Relaxed surfaces of La3Rh2Sb3 (R-3m)

Miller indices refer to the conventional cell with roughly a = 4.6 Å, c = 35.2 Å. A slab's termination, or an adsorbate's site, needn't be the most stable one. Unless it was free, the lattice is the bulk crystal's, which may come from another functional.

A (0 1 -1 11) slab (30 La, 20 Rh and 30 Sb atoms), relaxed in r2SCAN with the first 26 atoms held:
80
Lattice="9.0417 0 0 2.2604 19.0265 0 0 0 28.4875" pbc="T T F"
La 2.26 4.119 12.343
La 6.781 4.119 12.343
Rh 2.26 0.686 12.373
Rh 6.781 0.686 12.373
Sb 4.521 6.384 12.959
Sb 9.042 6.384 12.959
Rh 2.26 12.083 13.545
Rh 6.781 12.083 13.545
La 2.26 8.65 13.575
La 6.781 8.65 13.575
La 4.521 14.421 14.244
La 9.042 14.421 14.244
Sb 4.521 17.833 14.189
Sb 9.042 17.833 14.189
Sb 4.521 11.008 14.298
Sb 9.042 11.008 14.298
La 4.521 1.165 14.912
La 9.042 1.165 14.912
Rh 2.26 16.758 14.942
Rh 6.781 16.758 14.942
Sb 2.26 3.43 15.528
Sb 6.781 3.43 15.528
La 4.521 5.696 16.145
La 9.042 5.696 16.145
Rh 4.521 9.129 16.115
Rh 9.042 9.129 16.115
Sb 9.043 13.185 8.226
La 2.317 15.2 8.645
La 6.727 15.199 8.645
La 2.263 1.7 9.148
La 6.779 1.677 9.123
Sb 2.256 4.9 9.11
Sb 6.783 4.881 9.11
Sb 4.523 17.423 9.26
Sb 9.042 17.391 9.291
Rh 2.248 18.786 9.746
Rh 4.514 3.669 9.752
Rh 9.046 3.672 9.76
Rh 6.796 18.787 9.754
La 4.522 7.099 9.89
La 9.039 7.114 9.891
Sb 2.289 9.34 10.307
Sb 6.751 9.343 10.307
Rh 9.042 14.978 10.46
Rh 4.521 15.086 10.705
La 9.042 11.525 10.941
La 4.519 11.545 11.122
Sb 4.525 1.747 11.579
Sb 9.038 1.742 11.575
Sb 2.24 13.94 11.667
Sb 6.801 13.938 11.666
La 2.272 17.229 11.936
La 6.77 17.226 11.938
La 6.792 11.615 16.549
La 2.249 11.612 16.551
Sb 2.281 14.901 16.82
Sb 6.761 14.903 16.821
Sb 2.264 8.073 16.912
Sb 6.778 8.068 16.908
La 9.043 17.296 17.366
La 4.52 17.316 17.547
Rh 9.042 13.755 17.783
Rh 4.521 13.863 18.028
Sb 4.551 0.472 18.18
Sb 9.013 0.474 18.18
La 2.263 2.701 18.596
La 6.78 2.715 18.597
Rh 2.256 6.142 18.727
Rh 6.788 6.146 18.735
Rh 2.273 10.055 18.742
Rh 6.767 10.054 18.734
Sb 9.04 11.418 19.228
Sb 4.521 11.45 19.196
La 9.039 8.115 19.339
Sb 4.519 4.933 19.377
Sb 9.046 4.915 19.377
La 4.523 8.137 19.364
La 2.204 13.641 19.842
La 6.835 13.642 19.842
Sb 4.519 15.656 20.261

A (1 0 -1 10) slab (12 La, 8 Rh and 12 Sb atoms), relaxed in r2SCAN with the first 16 atoms held:
32
Lattice="4.5209 0 0 0 18.0621 0 0 0 25.1324" pbc="T T F"
Sb 2.26 3.552 10.527
La 2.26 6.885 10.819
Rh 0 15.84 10.898
La 0 1.089 11.213
Sb 2.26 10.12 11.213
Rh 0 4.4 11.528
La 2.26 13.355 11.607
Sb 2.26 16.688 11.899
Sb 0 6.38 13.233
La 0 9.714 13.525
Rh 2.26 0.607 13.604
La 2.26 3.918 13.92
Sb 0 12.949 13.92
Rh 2.26 7.229 14.235
La 0 16.184 14.314
Sb 0 1.455 14.606
Sb 0 0.655 7.881
La 0 3.975 8.306
Sb 0 7.174 8.407
Rh 2.26 1.717 8.645
La 2.26 16.327 8.708
La 0 10.33 8.902
Sb 0 13.829 9.006
Rh 2.26 12.257 9.308
Rh 0 10.811 15.824
Sb 2.26 9.24 16.126
La 2.26 12.739 16.231
La 0 6.742 16.424
Rh 0 3.289 16.487
Sb 2.26 15.895 16.726
La 2.26 1.032 16.827
Sb 2.26 4.352 17.252
